Relaxed structures from a DFT study of W at the Σ5 (210)[001] symmetric tilt grain boundary in bcc Mo

They can include metastable forms and reference structures, such as a clean host or a free molecule. Learned potentials proposed many of the starting structures, and made any amorphous part.

A periodic cell (Mo145W), relaxed in r2SCAN with the first 21 atoms held:
146
Lattice="12.6031 0 0 0 7.0453 0 0 0 26.1918" pbc="T T T"
Mo 9.452 1.679 0
Mo 4.401 1.765 0.131
Mo 6.965 1.769 0.29
Mo 2.405 4.184 1.033
Mo 5.536 4.225 1.046
Mo 8.645 4.182 1.039
Mo 11.814 4.15 1.012
Mo 0.781 6.439 1.406
Mo 10.29 6.401 1.434
Mo 7.126 6.347 1.508
Mo 3.927 6.376 1.476
Mo 11.779 6.347 24.684
Mo 2.375 6.376 24.716
Mo 5.52 6.439 24.786
Mo 8.614 6.401 24.758
Mo 0.765 4.225 25.146
Mo 3.897 4.184 25.158
Mo 7.091 4.15 25.18
Mo 10.26 4.182 25.152
Mo 11.94 1.769 25.902
Mo 1.901 1.765 26.061
Mo 11.821 1.42 2.276
Mo 2.431 1.409 2.369
Mo 5.533 1.388 2.483
Mo 8.663 1.394 2.452
Mo 0.815 3.527 3.028
Mo 10.243 3.526 3.041
Mo 3.978 3.536 3.071
Mo 7.096 3.529 3.09
Mo 2.382 5.666 3.699
Mo 5.532 5.657 3.744
Mo 8.684 5.656 3.723
Mo 11.838 5.667 3.662
Mo 0.804 0.696 4.403
Mo 10.267 0.692 4.422
Mo 3.951 0.699 4.45
Mo 7.107 0.697 4.467
Mo 2.38 2.834 5.139
Mo 11.833 2.831 5.109
Mo 5.529 2.839 5.199
Mo 8.681 2.833 5.169
Mo 0.808 4.938 5.811
Mo 3.956 4.944 5.849
Mo 10.258 4.937 5.82
Mo 7.105 4.945 5.861
Mo 2.381 0.003 6.537
Mo 11.834 0.001 6.507
Mo 5.529 0.003 6.589
Mo 8.682 0.002 6.558
Mo 0.805 2.106 7.233
Mo 10.257 2.105 7.247
Mo 3.952 2.114 7.273
Mo 7.103 2.114 7.283
Mo 2.381 4.216 7.93
Mo 8.681 4.218 7.947
Mo 11.835 4.213 7.894
Mo 5.531 4.219 7.99
Mo 0.806 6.353 8.631
Mo 10.252 6.351 8.643
Mo 3.961 6.358 8.677
Mo 7.099 6.357 8.688
Mo 11.831 1.393 9.35
Mo 2.379 1.39 9.378
Mo 5.529 1.381 9.438
Mo 8.677 1.388 9.392
Mo 0.782 3.519 10.01
W 10.271 3.516 10.017
Mo 3.938 3.521 10.056
Mo 7.115 3.524 10.067
Mo 11.83 5.665 10.61
Mo 8.721 5.647 10.702
Mo 2.351 5.65 10.659
Mo 5.526 5.628 10.831
Mo 0.826 0.696 11.601
Mo 10.225 0.685 11.616
Mo 3.984 0.638 11.67
Mo 7.071 0.62 11.689
Mo 11.829 2.826 12.056
Mo 2.337 2.874 12.057
Mo 5.515 2.904 12.085
Mo 8.708 2.87 12.067
Mo 0.582 5.283 12.839
Mo 10.606 5.287 12.921
Mo 3.067 5.363 13.125
Mo 8.113 5.309 13.189
Mo 5.57 5.28 13.396
Mo 7.063 2.834 14.145
Mo 0.804 2.894 14.116
Mo 3.958 2.859 14.135
Mo 10.207 2.875 14.131
Mo 11.817 0.603 14.503
Mo 2.314 0.659 14.536
Mo 5.491 0.704 14.604
Mo 8.686 0.669 14.562
Mo 0.802 5.633 15.395
Mo 10.176 5.637 15.443
Mo 3.939 5.658 15.559
Mo 7.069 5.661 15.574
Mo 2.367 3.521 16.145
Mo 11.797 3.524 16.125
Mo 5.504 3.52 16.189
Mo 8.628 3.514 16.163
Mo 0.767 1.385 16.767
Mo 3.922 1.394 16.825
Mo 7.074 1.391 16.838
Mo 10.223 1.383 16.789
Mo 2.337 6.358 17.523
Mo 8.655 6.353 17.541
Mo 11.799 6.355 17.498
Mo 5.499 6.353 17.565
Mo 0.772 4.218 18.212
Mo 10.224 4.216 18.229
Mo 3.924 4.216 18.274
Mo 7.075 4.211 18.291
Mo 2.346 2.112 18.923
Mo 8.646 2.106 18.941
Mo 11.796 2.113 18.907
Mo 5.498 2.105 18.961
Mo 0.769 0.003 19.608
Mo 10.22 0.001 19.626
Mo 3.921 0.003 19.662
Mo 7.074 0.001 19.683
Mo 2.346 4.944 20.348
Mo 11.798 4.944 20.328
Mo 5.499 4.936 20.382
Mo 8.649 4.937 20.365
Mo 0.768 2.837 20.997
Mo 10.22 2.834 21.018
Mo 3.919 2.834 21.056
Mo 7.07 2.831 21.083
Mo 2.35 0.697 21.745
Mo 11.797 0.697 21.724
Mo 5.498 0.694 21.79
Mo 8.638 0.693 21.767
Mo 0.771 5.656 22.448
Mo 3.922 5.663 22.496
Mo 7.07 5.669 22.529
Mo 10.221 5.658 22.467
Mo 2.327 3.535 23.123
Mo 8.664 3.529 23.147
Mo 11.812 3.53 23.101
Mo 5.49 3.526 23.165
Mo 0.766 1.386 23.71
Mo 10.24 1.396 23.739
Mo 3.87 1.407 23.822
Mo 7.082 1.422 23.917

A slab (Mo145W), relaxed in r2SCAN with the first 21 atoms held:
146
Lattice="12.6031 0 0 0 7.0453 0 0 0 38.36" pbc="T T F"
Mo 2.376 6.385 17.696
Mo 5.518 6.445 17.735
Mo 8.611 6.407 17.716
Mo 11.773 6.369 17.674
Mo 0.765 4.234 18.107
Mo 3.894 4.19 18.112
Mo 7.087 4.167 18.13
Mo 10.257 4.192 18.113
Mo 11.947 1.785 18.876
Mo 1.913 1.766 19.008
Mo 9.458 1.677 19.153
Mo 4.397 1.759 19.28
Mo 6.964 1.787 19.431
Mo 2.398 4.194 20.187
Mo 5.528 4.236 20.19
Mo 8.638 4.195 20.188
Mo 11.805 4.174 20.171
Mo 0.776 6.447 20.563
Mo 3.915 6.391 20.597
Mo 7.118 6.372 20.633
Mo 10.282 6.41 20.575
Mo 5.482 4.863 6.5
Mo 8.65 4.861 6.496
Mo 0.767 2.698 7.139
Mo 3.972 2.864 7.109
Mo 7.067 2.872 7.059
Mo 10.162 2.866 7.106
Mo 2.331 0.793 7.697
Mo 5.487 0.789 7.721
Mo 8.648 0.788 7.716
Mo 11.806 0.793 7.695
Mo 7.067 5.639 8.319
Mo 3.934 5.657 8.332
Mo 10.202 5.658 8.327
Mo 0.768 5.753 8.418
Mo 2.343 3.555 9.047
Mo 11.794 3.556 9.043
Mo 5.494 3.531 9.12
Mo 8.642 3.531 9.116
W 0.768 1.43 9.791
Mo 3.903 1.416 9.775
Mo 7.067 1.399 9.781
Mo 10.233 1.416 9.769
Mo 2.334 6.349 10.46
Mo 11.804 6.349 10.456
Mo 5.48 6.35 10.502
Mo 8.655 6.35 10.497
Mo 0.768 4.239 11.175
Mo 3.913 4.249 11.188
Mo 10.223 4.25 11.179
Mo 7.067 4.252 11.215
Mo 2.348 2.13 11.89
Mo 5.497 2.129 11.914
Mo 8.637 2.128 11.909
Mo 11.791 2.129 11.885
Mo 0.77 0.018 12.572
Mo 3.927 0.021 12.603
Mo 7.066 0.027 12.628
Mo 10.207 0.02 12.59
Mo 2.347 4.964 13.305
Mo 5.496 4.954 13.329
Mo 8.637 4.955 13.322
Mo 11.793 4.964 13.295
Mo 0.768 2.858 13.96
Mo 3.921 2.856 13.999
Mo 7.067 2.851 14.026
Mo 10.214 2.858 13.979
Mo 2.351 0.714 14.713
Mo 5.496 0.711 14.736
Mo 8.633 0.708 14.725
Mo 11.792 0.713 14.698
Mo 0.769 5.676 15.41
Mo 3.923 5.682 15.441
Mo 10.214 5.676 15.427
Mo 7.066 5.686 15.47
Mo 5.486 3.545 16.111
Mo 8.66 3.547 16.103
Mo 2.324 3.555 16.085
Mo 11.808 3.551 16.071
Mo 0.764 1.407 16.666
Mo 10.239 1.412 16.7
Mo 3.874 1.421 16.769
Mo 7.082 1.433 16.864
Mo 11.807 1.436 21.445
Mo 2.417 1.423 21.524
Mo 5.528 1.41 21.633
Mo 8.655 1.415 21.606
Mo 0.802 3.543 22.18
Mo 7.088 3.55 22.226
Mo 3.967 3.557 22.213
Mo 10.234 3.552 22.196
Mo 11.829 5.688 22.836
Mo 2.368 5.683 22.859
Mo 5.521 5.677 22.888
Mo 8.68 5.679 22.877
Mo 0.795 0.712 23.564
Mo 3.939 0.713 23.582
Mo 7.102 0.715 23.604
Mo 10.263 0.711 23.569
Mo 2.369 2.857 24.297
Mo 5.522 2.864 24.341
Mo 8.68 2.86 24.327
Mo 11.828 2.855 24.279
Mo 0.795 4.949 24.96
Mo 3.942 4.965 24.992
Mo 7.101 4.963 24.993
Mo 10.257 4.96 24.982
Mo 2.364 0.03 25.695
Mo 5.521 0.027 25.722
Mo 8.683 0.026 25.715
Mo 11.832 0.03 25.681
Mo 0.796 2.136 26.388
Mo 3.942 2.125 26.401
Mo 7.101 2.133 26.417
Mo 10.257 2.124 26.395
Mo 2.371 4.256 27.1
Mo 5.529 4.256 27.125
Mo 8.672 4.255 27.119
Mo 11.826 4.254 27.093
Mo 0.796 6.349 27.772
Mo 7.101 6.347 27.824
Mo 3.958 6.353 27.829
Mo 10.241 6.352 27.822
Mo 2.376 1.41 28.537
Mo 5.535 1.427 28.535
Mo 8.666 1.426 28.53
Mo 11.822 1.409 28.531
Mo 0.798 3.534 29.183
Mo 3.951 3.528 29.198
Mo 10.248 3.528 29.192
Mo 7.1 3.57 29.246
Mo 2.378 5.658 29.972
Mo 5.527 5.7 29.958
Mo 8.673 5.7 29.954
Mo 11.82 5.656 29.968
Mo 0.798 0.773 30.572
Mo 3.968 0.806 30.61
Mo 7.1 0.768 30.575
Mo 10.231 0.806 30.605
Mo 5.474 2.875 31.192
Mo 8.726 2.874 31.19
Mo 2.351 2.887 31.273
Mo 11.846 2.884 31.27
Mo 3.908 4.895 31.802
Mo 10.29 4.896 31.797
Mo 0.795 4.778 31.855

A slab (Mo145W), relaxed in r2SCAN with the first 21 atoms held:
146
Lattice="12.6031 0 0 0 7.0453 0 0 0 38.36" pbc="T T F"
Mo 2.376 6.385 17.696
Mo 5.518 6.445 17.735
Mo 8.611 6.407 17.716
Mo 11.773 6.369 17.674
Mo 0.765 4.234 18.107
Mo 3.894 4.19 18.112
Mo 7.087 4.167 18.13
Mo 10.257 4.192 18.113
Mo 11.947 1.785 18.876
Mo 1.913 1.766 19.008
Mo 9.458 1.677 19.153
Mo 4.397 1.759 19.28
Mo 6.964 1.787 19.431
Mo 2.398 4.194 20.187
Mo 5.528 4.236 20.19
Mo 8.638 4.195 20.188
Mo 11.805 4.174 20.171
Mo 0.776 6.447 20.563
Mo 3.915 6.391 20.597
Mo 7.118 6.372 20.633
Mo 10.282 6.41 20.575
Mo 5.481 4.86 6.501
Mo 8.65 4.858 6.497
Mo 0.767 2.69 7.139
Mo 3.971 2.862 7.113
Mo 7.067 2.867 7.06
Mo 10.162 2.865 7.109
Mo 2.328 0.789 7.703
Mo 5.485 0.784 7.721
Mo 8.65 0.783 7.717
Mo 11.809 0.79 7.7
Mo 7.067 5.636 8.32
Mo 3.933 5.654 8.335
Mo 10.202 5.656 8.33
Mo 0.767 5.747 8.42
Mo 2.34 3.55 9.048
Mo 11.796 3.552 9.044
Mo 5.493 3.528 9.12
Mo 8.641 3.527 9.116
Mo 0.767 1.425 9.794
Mo 3.904 1.414 9.778
Mo 7.067 1.395 9.782
Mo 10.232 1.414 9.771
Mo 2.331 6.347 10.46
Mo 5.479 6.347 10.503
Mo 8.655 6.347 10.497
Mo 11.806 6.348 10.455
Mo 0.767 4.238 11.176
Mo 3.911 4.246 11.189
Mo 7.066 4.248 11.216
Mo 10.224 4.247 11.18
Mo 2.346 2.126 11.891
Mo 5.497 2.126 11.915
Mo 8.636 2.126 11.91
Mo 11.791 2.125 11.886
Mo 0.77 0.016 12.575
Mo 3.926 0.019 12.603
Mo 7.065 0.025 12.628
Mo 10.208 0.018 12.59
Mo 2.346 4.962 13.306
Mo 5.496 4.952 13.329
Mo 8.637 4.953 13.322
Mo 11.792 4.962 13.296
Mo 7.066 2.848 14.027
Mo 0.768 2.855 13.96
Mo 3.921 2.853 13.999
Mo 10.214 2.855 13.978
Mo 2.351 0.712 14.714
Mo 5.495 0.709 14.736
Mo 8.633 0.706 14.724
Mo 11.792 0.711 14.699
Mo 0.769 5.674 15.411
Mo 3.923 5.68 15.441
Mo 10.214 5.674 15.427
Mo 7.065 5.684 15.47
Mo 5.485 3.544 16.111
Mo 8.659 3.546 16.103
Mo 11.808 3.55 16.071
Mo 2.324 3.554 16.086
Mo 0.764 1.405 16.666
Mo 10.239 1.411 16.7
Mo 3.874 1.42 16.77
Mo 7.082 1.431 16.866
Mo 11.808 1.435 21.443
Mo 2.418 1.422 21.524
Mo 5.529 1.409 21.633
Mo 8.656 1.414 21.605
Mo 0.803 3.541 22.18
Mo 7.088 3.549 22.226
Mo 3.968 3.556 22.212
Mo 10.235 3.55 22.195
Mo 11.83 5.686 22.835
Mo 2.369 5.681 22.859
Mo 5.522 5.676 22.888
Mo 8.681 5.677 22.876
Mo 0.796 0.71 23.564
Mo 3.94 0.711 23.583
Mo 7.103 0.713 23.604
Mo 10.264 0.709 23.569
Mo 2.371 2.854 24.297
Mo 5.524 2.862 24.341
Mo 8.681 2.857 24.326
Mo 11.829 2.853 24.278
Mo 0.796 4.946 24.958
Mo 3.943 4.963 24.992
Mo 7.103 4.961 24.992
Mo 10.258 4.957 24.981
Mo 2.365 0.026 25.695
Mo 5.523 0.024 25.722
Mo 8.684 0.023 25.714
Mo 11.833 0.027 25.68
Mo 0.797 2.132 26.387
Mo 3.943 2.122 26.403
Mo 7.104 2.13 26.417
Mo 10.259 2.121 26.395
Mo 11.828 4.25 27.092
Mo 2.373 4.252 27.101
Mo 5.533 4.253 27.123
Mo 8.675 4.25 27.117
Mo 0.797 6.346 27.772
Mo 3.96 6.348 27.831
Mo 7.104 6.344 27.823
Mo 10.243 6.348 27.822
Mo 2.376 1.404 28.537
Mo 5.539 1.422 28.536
Mo 8.669 1.422 28.53
Mo 11.824 1.404 28.531
Mo 0.801 3.529 29.184
W 3.952 3.526 29.198
Mo 10.25 3.524 29.192
Mo 7.101 3.567 29.248
Mo 2.378 5.653 29.972
Mo 5.53 5.693 29.957
Mo 8.675 5.694 29.952
Mo 11.822 5.652 29.968
Mo 0.799 0.767 30.575
Mo 3.97 0.804 30.614
Mo 7.103 0.767 30.575
Mo 10.234 0.801 30.604
Mo 5.486 2.865 31.206
Mo 8.729 2.87 31.192
Mo 2.354 2.878 31.275
Mo 11.848 2.88 31.268
Mo 3.914 4.887 31.798
Mo 10.291 4.891 31.797
Mo 0.796 4.778 31.854

A slab (Mo145W), relaxed in r2SCAN with the first 21 atoms held:
146
Lattice="12.6031 0 0 0 7.0453 0 0 0 38.36" pbc="T T F"
Mo 2.376 6.385 17.696
Mo 5.518 6.445 17.735
Mo 8.611 6.407 17.716
Mo 11.773 6.369 17.674
Mo 0.765 4.234 18.107
Mo 3.894 4.19 18.112
Mo 7.087 4.167 18.13
Mo 10.257 4.192 18.113
Mo 11.947 1.785 18.876
Mo 1.913 1.766 19.008
Mo 9.458 1.677 19.153
Mo 4.397 1.759 19.28
Mo 6.964 1.787 19.431
Mo 2.398 4.194 20.187
Mo 5.528 4.236 20.19
Mo 8.638 4.195 20.188
Mo 11.805 4.174 20.171
Mo 0.776 6.447 20.563
Mo 3.915 6.391 20.597
Mo 7.118 6.372 20.633
Mo 10.282 6.41 20.575
Mo 5.481 4.864 6.502
Mo 8.65 4.862 6.499
Mo 0.768 2.695 7.141
Mo 3.972 2.866 7.114
Mo 7.067 2.87 7.062
Mo 10.162 2.868 7.111
Mo 2.328 0.793 7.704
Mo 5.485 0.787 7.723
Mo 8.65 0.787 7.718
Mo 11.809 0.794 7.702
Mo 7.067 5.638 8.321
Mo 3.933 5.658 8.336
Mo 10.203 5.659 8.331
Mo 0.767 5.75 8.421
Mo 2.341 3.553 9.049
Mo 11.796 3.554 9.045
Mo 5.493 3.53 9.121
Mo 8.642 3.53 9.117
Mo 0.767 1.428 9.795
Mo 3.904 1.416 9.779
Mo 7.067 1.398 9.783
Mo 10.232 1.417 9.772
Mo 2.331 6.349 10.46
Mo 5.479 6.35 10.504
Mo 8.656 6.35 10.498
Mo 11.806 6.35 10.456
Mo 0.767 4.24 11.177
Mo 3.912 4.248 11.19
Mo 10.224 4.249 11.181
Mo 7.067 4.25 11.217
Mo 2.346 2.128 11.892
Mo 5.497 2.128 11.915
Mo 8.637 2.128 11.911
Mo 11.792 2.127 11.886
Mo 0.77 0.018 12.576
Mo 3.926 0.021 12.604
Mo 7.065 0.026 12.629
Mo 10.208 0.02 12.591
Mo 2.346 4.964 13.306
Mo 5.496 4.954 13.33
Mo 8.637 4.955 13.323
Mo 11.792 4.964 13.296
Mo 7.067 2.85 14.027
Mo 0.768 2.857 13.961
Mo 3.921 2.855 13.999
Mo 10.214 2.856 13.979
Mo 2.351 0.713 14.714
Mo 5.496 0.711 14.737
Mo 8.633 0.708 14.725
Mo 11.792 0.712 14.7
Mo 0.769 5.675 15.411
Mo 3.923 5.681 15.441
Mo 10.214 5.675 15.427
Mo 7.065 5.685 15.47
Mo 5.486 3.545 16.112
Mo 8.659 3.547 16.103
Mo 2.324 3.555 16.086
Mo 11.808 3.551 16.072
Mo 0.764 1.406 16.666
Mo 10.239 1.411 16.7
Mo 3.874 1.421 16.77
Mo 7.082 1.432 16.865
Mo 11.807 1.435 21.444
Mo 2.418 1.422 21.523
Mo 5.528 1.41 21.633
Mo 8.655 1.415 21.605
Mo 0.802 3.542 22.18
Mo 7.088 3.55 22.226
Mo 3.968 3.557 22.212
Mo 10.234 3.551 22.195
Mo 11.829 5.687 22.835
Mo 2.368 5.683 22.859
Mo 5.521 5.677 22.888
Mo 8.68 5.679 22.877
Mo 0.795 0.711 23.563
Mo 3.939 0.712 23.582
Mo 7.102 0.714 23.604
Mo 10.263 0.71 23.568
Mo 2.369 2.856 24.296
Mo 5.522 2.864 24.34
Mo 8.68 2.86 24.325
Mo 11.828 2.854 24.279
Mo 0.795 4.947 24.959
Mo 3.942 4.963 24.992
Mo 7.101 4.962 24.993
Mo 10.257 4.959 24.981
Mo 2.363 0.029 25.694
Mo 5.521 0.026 25.723
Mo 8.683 0.025 25.714
Mo 11.832 0.029 25.68
Mo 0.797 2.134 26.387
Mo 3.942 2.124 26.4
Mo 7.102 2.133 26.417
Mo 10.257 2.123 26.394
Mo 2.37 4.255 27.099
Mo 5.529 4.253 27.126
Mo 8.674 4.253 27.118
Mo 11.826 4.253 27.092
Mo 0.796 6.347 27.772
Mo 7.101 6.346 27.824
Mo 3.956 6.351 27.828
Mo 10.242 6.35 27.821
Mo 2.377 1.408 28.538
W 5.535 1.425 28.534
Mo 8.665 1.424 28.532
Mo 11.822 1.408 28.531
Mo 0.798 3.533 29.182
Mo 3.947 3.53 29.197
Mo 10.249 3.527 29.191
Mo 7.102 3.57 29.246
Mo 2.378 5.655 29.973
Mo 5.526 5.703 29.961
Mo 8.675 5.697 29.955
Mo 11.82 5.654 29.968
Mo 0.796 0.772 30.571
Mo 3.965 0.805 30.615
Mo 7.103 0.765 30.582
Mo 10.233 0.806 30.603
Mo 5.476 2.874 31.189
Mo 8.727 2.874 31.192
Mo 2.351 2.885 31.273
Mo 11.847 2.882 31.269
Mo 3.916 4.891 31.803
Mo 10.29 4.893 31.797
Mo 0.798 4.777 31.853

A slab (Mo145W), relaxed in r2SCAN with the first 21 atoms held:
146
Lattice="12.6031 0 0 0 7.0453 0 0 0 38.36" pbc="T T F"
Mo 2.376 6.385 17.696
Mo 5.518 6.445 17.735
Mo 8.611 6.407 17.716
Mo 11.773 6.369 17.674
Mo 0.765 4.234 18.107
Mo 3.894 4.19 18.112
Mo 7.087 4.167 18.13
Mo 10.257 4.192 18.113
Mo 11.947 1.785 18.876
Mo 1.913 1.766 19.008
Mo 9.458 1.677 19.153
Mo 4.397 1.759 19.28
Mo 6.964 1.787 19.431
Mo 2.398 4.194 20.187
Mo 5.528 4.236 20.19
Mo 8.638 4.195 20.188
Mo 11.805 4.174 20.171
Mo 0.776 6.447 20.563
Mo 3.915 6.391 20.597
Mo 7.118 6.372 20.633
Mo 10.282 6.41 20.575
Mo 5.475 4.86 6.487
Mo 8.656 4.857 6.484
Mo 0.768 2.692 7.139
Mo 3.973 2.872 7.113
Mo 7.067 2.875 7.06
Mo 10.161 2.875 7.109
Mo 2.33 0.79 7.701
Mo 5.49 0.78 7.718
Mo 8.645 0.779 7.714
Mo 11.808 0.791 7.699
W 7.067 5.642 8.333
Mo 3.935 5.659 8.333
Mo 10.201 5.66 8.328
Mo 0.767 5.75 8.419
Mo 2.34 3.553 9.046
Mo 11.797 3.555 9.042
Mo 5.492 3.53 9.118
Mo 8.643 3.529 9.114
Mo 0.767 1.428 9.793
Mo 3.903 1.416 9.776
Mo 7.067 1.397 9.78
Mo 10.233 1.417 9.769
Mo 2.331 6.349 10.459
Mo 5.479 6.35 10.504
Mo 8.656 6.35 10.499
Mo 11.806 6.35 10.455
Mo 0.767 4.24 11.175
Mo 3.91 4.248 11.189
Mo 7.067 4.25 11.216
Mo 10.226 4.249 11.18
Mo 2.346 2.129 11.89
Mo 5.497 2.129 11.914
Mo 8.637 2.128 11.909
Mo 11.792 2.128 11.884
Mo 0.77 0.018 12.574
Mo 3.925 0.022 12.603
Mo 7.065 0.028 12.629
Mo 10.209 0.021 12.59
Mo 2.346 4.964 13.306
Mo 5.496 4.954 13.329
Mo 8.637 4.955 13.322
Mo 11.793 4.964 13.296
Mo 0.768 2.858 13.959
Mo 3.921 2.856 13.998
Mo 7.067 2.85 14.026
Mo 10.214 2.857 13.977
Mo 2.351 0.713 14.714
Mo 5.495 0.711 14.736
Mo 8.633 0.708 14.724
Mo 11.792 0.713 14.699
Mo 0.769 5.676 15.411
Mo 3.923 5.681 15.441
Mo 10.214 5.675 15.427
Mo 7.065 5.686 15.469
Mo 5.486 3.545 16.111
Mo 8.659 3.547 16.102
Mo 2.324 3.555 16.086
Mo 11.808 3.551 16.071
Mo 0.764 1.407 16.666
Mo 10.239 1.411 16.7
Mo 3.874 1.421 16.77
Mo 7.082 1.432 16.865
Mo 11.807 1.435 21.444
Mo 2.417 1.423 21.524
Mo 5.528 1.41 21.633
Mo 8.655 1.415 21.605
Mo 0.802 3.542 22.18
Mo 7.088 3.55 22.226
Mo 3.967 3.557 22.212
Mo 10.234 3.552 22.196
Mo 11.829 5.687 22.836
Mo 2.368 5.683 22.859
Mo 5.521 5.677 22.888
Mo 8.68 5.679 22.877
Mo 0.795 0.712 23.564
Mo 3.939 0.713 23.582
Mo 7.102 0.715 23.604
Mo 10.263 0.71 23.569
Mo 2.37 2.856 24.297
Mo 5.522 2.864 24.341
Mo 8.68 2.86 24.327
Mo 11.828 2.855 24.279
Mo 0.795 4.948 24.959
Mo 3.942 4.964 24.992
Mo 7.101 4.963 24.993
Mo 10.257 4.959 24.982
Mo 2.364 0.029 25.695
Mo 5.521 0.027 25.722
Mo 8.683 0.025 25.715
Mo 11.832 0.03 25.681
Mo 0.797 2.135 26.387
Mo 3.942 2.124 26.401
Mo 7.101 2.133 26.417
Mo 10.257 2.123 26.395
Mo 2.371 4.255 27.1
Mo 5.529 4.255 27.125
Mo 8.672 4.254 27.119
Mo 11.826 4.253 27.092
Mo 0.796 6.348 27.771
Mo 7.101 6.347 27.824
Mo 3.958 6.352 27.829
Mo 10.241 6.351 27.822
Mo 2.376 1.409 28.537
Mo 5.536 1.426 28.535
Mo 8.666 1.425 28.53
Mo 11.822 1.408 28.532
Mo 0.798 3.533 29.183
Mo 3.951 3.528 29.198
Mo 10.248 3.527 29.193
Mo 7.1 3.57 29.246
Mo 2.379 5.657 29.972
Mo 5.527 5.7 29.958
Mo 8.673 5.699 29.954
Mo 11.82 5.655 29.968
Mo 0.798 0.771 30.572
Mo 3.967 0.805 30.61
Mo 7.1 0.768 30.575
Mo 10.231 0.805 30.605
Mo 5.474 2.874 31.193
Mo 8.726 2.873 31.191
Mo 2.351 2.885 31.272
Mo 11.846 2.882 31.27
Mo 3.909 4.893 31.801
Mo 10.29 4.894 31.797
Mo 0.795 4.777 31.854

A slab (Mo145W), relaxed in r2SCAN with the first 21 atoms held:
146
Lattice="12.6031 0 0 0 7.0453 0 0 0 38.36" pbc="T T F"
Mo 2.376 6.385 17.696
Mo 5.518 6.445 17.735
Mo 8.611 6.407 17.716
Mo 11.773 6.369 17.674
Mo 0.765 4.234 18.107
Mo 3.894 4.19 18.112
Mo 7.087 4.167 18.13
Mo 10.257 4.192 18.113
Mo 11.947 1.785 18.876
Mo 1.913 1.766 19.008
Mo 9.458 1.677 19.153
Mo 4.397 1.759 19.28
Mo 6.964 1.787 19.431
Mo 2.398 4.194 20.187
Mo 5.528 4.236 20.19
Mo 8.638 4.195 20.188
Mo 11.805 4.174 20.171
Mo 0.776 6.447 20.563
Mo 3.915 6.391 20.597
Mo 7.118 6.372 20.633
Mo 10.282 6.41 20.575
Mo 5.483 4.867 6.502
Mo 8.649 4.865 6.496
Mo 0.773 2.688 7.127
Mo 3.974 2.867 7.114
Mo 7.069 2.872 7.062
Mo 10.165 2.869 7.099
Mo 2.329 0.794 7.702
Mo 5.487 0.788 7.722
Mo 8.652 0.787 7.717
Mo 11.809 0.8 7.7
Mo 7.069 5.64 8.32
Mo 3.935 5.657 8.336
Mo 10.206 5.654 8.329
Mo 0.766 5.744 8.42
Mo 2.341 3.553 9.047
W 11.799 3.555 9.049
Mo 5.495 3.532 9.12
Mo 8.645 3.531 9.115
Mo 0.771 1.427 9.794
Mo 3.907 1.417 9.779
Mo 7.069 1.398 9.782
Mo 10.232 1.417 9.771
Mo 2.335 6.349 10.46
Mo 11.809 6.348 10.455
Mo 5.481 6.351 10.504
Mo 8.657 6.35 10.498
Mo 0.772 4.241 11.18
Mo 3.915 4.248 11.19
Mo 10.226 4.249 11.182
Mo 7.069 4.25 11.216
Mo 2.35 2.128 11.892
Mo 5.499 2.129 11.914
Mo 8.638 2.127 11.91
Mo 11.794 2.127 11.885
Mo 0.772 0.017 12.576
Mo 3.928 0.021 12.604
Mo 7.067 0.026 12.629
Mo 10.21 0.02 12.591
Mo 2.349 4.964 13.307
Mo 5.498 4.954 13.329
Mo 8.639 4.955 13.324
Mo 11.794 4.965 13.298
Mo 7.069 2.85 14.027
Mo 0.77 2.857 13.961
Mo 3.923 2.854 14
Mo 10.216 2.856 13.978
Mo 2.353 0.713 14.714
Mo 5.497 0.711 14.736
Mo 8.634 0.708 14.724
Mo 11.793 0.713 14.699
Mo 0.77 5.675 15.412
Mo 3.925 5.681 15.442
Mo 10.215 5.675 15.428
Mo 7.067 5.685 15.47
Mo 5.487 3.545 16.112
Mo 8.661 3.546 16.103
Mo 2.325 3.555 16.086
Mo 11.809 3.55 16.071
Mo 0.765 1.406 16.666
Mo 10.24 1.411 16.7
Mo 3.875 1.42 16.77
Mo 7.083 1.432 16.865
Mo 11.809 1.435 21.444
Mo 2.419 1.423 21.524
Mo 5.53 1.41 21.633
Mo 8.657 1.415 21.605
Mo 0.804 3.543 22.179
Mo 7.09 3.55 22.226
Mo 3.97 3.557 22.212
Mo 10.236 3.552 22.195
Mo 11.832 5.688 22.835
Mo 2.371 5.683 22.858
Mo 5.524 5.678 22.887
Mo 8.683 5.679 22.876
Mo 0.798 0.712 23.563
Mo 3.943 0.713 23.581
Mo 7.105 0.715 23.603
Mo 10.266 0.711 23.568
Mo 2.373 2.857 24.296
Mo 5.526 2.864 24.34
Mo 8.684 2.86 24.325
Mo 11.832 2.855 24.278
Mo 0.8 4.949 24.958
Mo 3.947 4.965 24.991
Mo 7.106 4.963 24.992
Mo 10.262 4.96 24.98
Mo 2.369 0.03 25.694
Mo 5.526 0.028 25.721
Mo 8.688 0.026 25.713
Mo 11.837 0.03 25.679
Mo 0.802 2.136 26.386
Mo 3.947 2.125 26.4
Mo 7.107 2.134 26.416
Mo 10.262 2.124 26.393
Mo 2.377 4.256 27.098
Mo 5.535 4.256 27.123
Mo 8.678 4.255 27.117
Mo 11.832 4.254 27.091
Mo 0.803 6.349 27.77
Mo 7.107 6.348 27.823
Mo 3.964 6.354 27.828
Mo 10.248 6.352 27.82
Mo 2.382 1.41 28.535
Mo 5.542 1.428 28.534
Mo 8.673 1.427 28.528
Mo 11.829 1.409 28.53
Mo 0.805 3.535 29.181
Mo 3.958 3.529 29.196
Mo 10.255 3.528 29.19
Mo 7.107 3.571 29.245
Mo 2.386 5.658 29.97
Mo 5.534 5.702 29.956
Mo 8.68 5.7 29.952
Mo 11.827 5.656 29.966
Mo 0.805 0.773 30.57
Mo 3.975 0.807 30.608
Mo 7.107 0.769 30.573
Mo 10.239 0.806 30.603
Mo 5.481 2.876 31.191
Mo 8.735 2.875 31.188
Mo 2.359 2.887 31.271
Mo 11.854 2.884 31.268
Mo 3.916 4.895 31.799
Mo 10.299 4.896 31.795
Mo 0.803 4.778 31.852
